Relaxed surfaces of Ca5Ge3O11 (P-1)

Miller indices refer to the conventional cell with roughly a = 7.0 Å, b = 7.0 Å, c = 11.0 Å, alpha = 85.3°, beta = 84.6°, gamma = 77.5°. A slab's termination, or an adsorbate's site, needn't be the most stable one. Unless it was free, the lattice is the bulk crystal's, which may come from another functional.

A (010) slab (20 Ca, 12 Ge and 44 O atoms), relaxed in r2SCAN:
76
Lattice="6.9597 0 0 -1.0623 10.9675 0 0 0 29.6893" pbc="T T F"
O 5.479 2.302 7.567
O 2.723 3.464 7.713
Ca 0.663 2.47 7.803
Ge 4.179 2.871 8.493
O 0.959 0.799 9.23
Ca 2.464 5.179 9.184
O 4.654 4.507 9.27
O 4.189 10.04 9.371
O 0.558 4.088 9.452
O 3.646 1.983 9.92
Ca 2.012 10.757 9.926
Ge 5.625 10.765 10.04
Ge 6.109 4.789 10.26
O 6.191 6.47 10.614
O -0.375 9.423 10.662
Ca 4.465 8.117 10.861
O 2.722 6.34 11.109
Ca 1.098 2.325 11.206
O 6.318 0.804 11.462
O 2.585 9.28 11.579
O 6.096 3.805 11.718
Ca 0.692 7.849 11.798
Ca 4.569 2.147 12.052
O 2.553 0.805 12.372
O 2.477 3.71 12.461
Ge 2.585 5.435 12.619
O 5.226 8.272 13.005
Ge 2.22 10.254 13.007
O 1.173 6.11 13.429
Ca 5.848 10.511 13.437
Ca 6.252 4.861 13.674
O 3.991 5.8 13.684
O 0.945 9.295 13.73
O 3.57 10.836 13.934
O 0.188 1.78 14.296
Ca 2.433 2.138 14.449
O 4.627 3.067 14.355
Ge 4.555 7.45 14.356
Ca 1.028 7.598 15.241
Ge 5.865 2.286 15.333
O 5.793 6.668 15.334
O 3.273 7.956 15.393
O 5.788 9.867 15.755
O 2.516 0.44 15.959
O 6.429 3.936 16.005
Ca 4.169 4.875 16.016
O 2.287 3.626 16.261
Ca 3.51 10.192 16.252
O 5.194 1.464 16.684
Ge 0.179 10.45 16.682
Ge 0.875 4.301 17.071
O 0.984 6.026 17.228
O 0.908 8.931 17.317
Ca 5.851 7.589 17.637
Ca 2.768 1.886 17.892
O 4.324 5.931 17.972
O 0.875 0.456 18.11
O 4.102 8.932 18.228
Ca 2.362 7.411 18.483
O 0.739 3.396 18.58
Ca 5.955 1.618 18.828
O 3.836 0.313 19.027
O 4.229 3.266 19.075
Ge 4.311 4.947 19.429
Ge 3.733 9.938 19.649
O -0.185 7.753 19.77
Ca 0.386 9.946 19.763
O 2.902 5.648 20.237
O 5.169 10.663 20.318
O 5.766 5.228 20.42
Ca 0.996 4.557 20.506
O 2.502 8.937 20.459
Ge 6.241 6.865 21.197
Ca 2.797 7.265 21.886
O 0.738 6.272 21.976
O 4.941 7.434 22.123

A (011) slab (20 Ca, 12 Ge and 44 O atoms), relaxed in r2SCAN with the first 34 atoms held:
76
Lattice="6.9597 0 0 0.4453 12.5597 0 0 0 26.5486" pbc="T T F"
O 0.682 10.365 11.172
Ge 4.07 12.238 11.173
O 6.865 5.137 11.346
O 2.187 0.664 11.391
Ge 5.595 2.3 11.455
Ca 4.578 5.642 11.524
Ca 2.686 8.815 11.636
O 5.018 0.576 11.878
Ge 1.242 6.113 11.907
O 4.33 3.321 12.024
O 3.995 10.703 11.96
Ca 2.078 2.905 12.061
Ca 0.769 12.316 12.28
Ca 6.11 9.136 12.459
O 6.838 2.208 12.698
O 0.88 7.647 12.7
O 1.997 5.033 13.097
O 4.033 8.332 13.452
O 5.151 5.718 13.849
O 6.152 11.156 13.85
Ca 6.88 4.228 14.089
Ca 5.261 1.049 14.269
O 1.7 10.044 14.524
Ca 3.952 10.459 14.488
O 2.035 2.661 14.588
Ge 4.788 7.251 14.641
O 0.567 0.229 14.67
Ca 3.345 4.549 14.912
Ca 1.452 7.722 15.025
Ge 0.435 11.065 15.094
O 3.399 0.141 15.158
O 6.125 8.227 15.202
Ge 1.96 1.126 15.375
O 5.349 2.999 15.376
O 2.097 4.882 7.793
O 3.592 2.241 7.984
O 4.353 7.969 7.996
Ca 4.039 10.126 8.315
Ca 5.303 0.919 8.424
Ca 2.354 6.998 8.52
Ge 3.207 3.86 8.671
O 7.041 6.834 8.696
O 6.227 9.643 8.767
O 0.705 12.066 8.76
Ca 1.837 1.189 9.144
Ca 6.996 4.576 9.14
Ge 5.724 7.854 9.074
O 2.127 9.45 9.065
O 4.618 4.698 9.275
Ge 0.719 10.428 9.411
O 4.212 12.172 9.408
O 6.304 2.2 9.871
O 2.012 3.287 9.897
O 5.155 7.895 10.732
O 2.494 6.593 10.773
O 0.876 5.47 15.816
O 3.536 6.772 15.776
O 4.018 10.078 16.652
O 6.686 11.165 16.677
O 1.818 1.193 17.141
Ge 5.311 2.936 17.138
O 1.412 8.666 17.273
Ca 5.994 8.789 17.409
Ca 4.193 12.175 17.404
O 3.903 3.914 17.484
Ge 0.307 5.511 17.474
O 5.325 1.299 17.789
O 6.763 3.721 17.782
O 5.949 6.531 17.852
Ge 2.823 9.505 17.877
Ca 3.677 6.366 18.028
Ca 0.727 12.446 18.125
Ca 1.992 3.238 18.234
O 1.678 5.395 18.552
O 2.439 11.124 18.564
O 3.933 8.483 18.755

A (101) slab (20 Ca, 12 Ge and 44 O atoms), relaxed in r2SCAN with the first 34 atoms held:
76
Lattice="6.9814 0 0 -0.6285 12.4366 0 0 0 26.882" pbc="T T F"
O 0.058 2.269 11.229
Ge 3.476 0.421 11.392
O 6.307 7.533 11.422
O 1.405 11.867 11.472
Ca 4.028 6.878 11.688
Ge 4.767 10.212 11.776
Ca 1.933 3.758 11.968
Ge 0.559 6.505 12.114
Ca 1.228 9.606 12.079
O 3.395 1.966 12.158
O 4.178 11.936 12.181
Ca 0.138 0.293 12.311
O 3.501 9.158 12.276
Ca 5.42 3.478 12.414
O 0.108 4.983 12.875
O 6.05 10.349 12.974
O 1.217 7.55 13.39
O 3.538 4.426 13.492
O 5.686 1.627 13.908
O 4.646 6.993 14.007
Ca 6.316 8.499 14.468
O 1.254 2.818 14.606
Ca 4.616 11.683 14.571
O 0.577 0.04 14.701
O 1.359 10.01 14.724
Ca 3.527 2.37 14.803
Ge 4.196 5.471 14.768
Ca 2.822 8.218 14.914
Ge -0.012 1.764 15.106
Ca 0.727 5.098 15.194
O 3.35 0.109 15.41
O 5.429 4.443 15.46
Ge 1.279 11.555 15.49
O 4.697 9.707 15.653
O 1.504 7.702 7.885
O 3.813 4.667 8.023
O 3.016 10.351 8.074
Ca 3.497 2.533 8.476
Ca 1.85 5.643 8.743
O 6.527 5.811 8.741
Ca 4.689 11.652 8.664
O 0.241 0.599 8.836
O 5.716 2.998 8.787
Ge 2.588 8.744 8.756
Ge 5.2 4.796 9.072
O 1.587 3.228 9.199
Ca 6.374 8.034 9.224
Ca 1.267 11.443 9.186
O 3.962 7.881 9.424
Ge 0.18 2.242 9.473
O 3.744 0.509 9.633
O 1.334 9.358 9.914
O 5.526 10.394 10.221
O 4.614 4.765 10.72
O 1.87 6.002 11.053
O 2.885 5.974 15.829
O 0.14 7.211 16.162
O 6.21 1.582 16.661
O 3.421 2.618 16.968
O 1.01 11.467 17.249
Ge 4.574 9.734 17.409
O 0.793 4.095 17.458
Ca 3.487 0.533 17.696
Ca 5.362 3.942 17.658
O 3.168 8.748 17.683
Ge 6.536 7.18 17.81
O 4.514 11.377 18.046
Ge 2.166 3.232 18.126
O 5.209 6.165 18.141
Ca 2.905 6.333 18.139
O 6.02 8.978 18.095
Ca 0.066 0.324 18.218
Ca 1.257 9.443 18.406
O 1.739 1.625 18.808
O 0.941 7.309 18.859
O 3.251 4.274 18.997
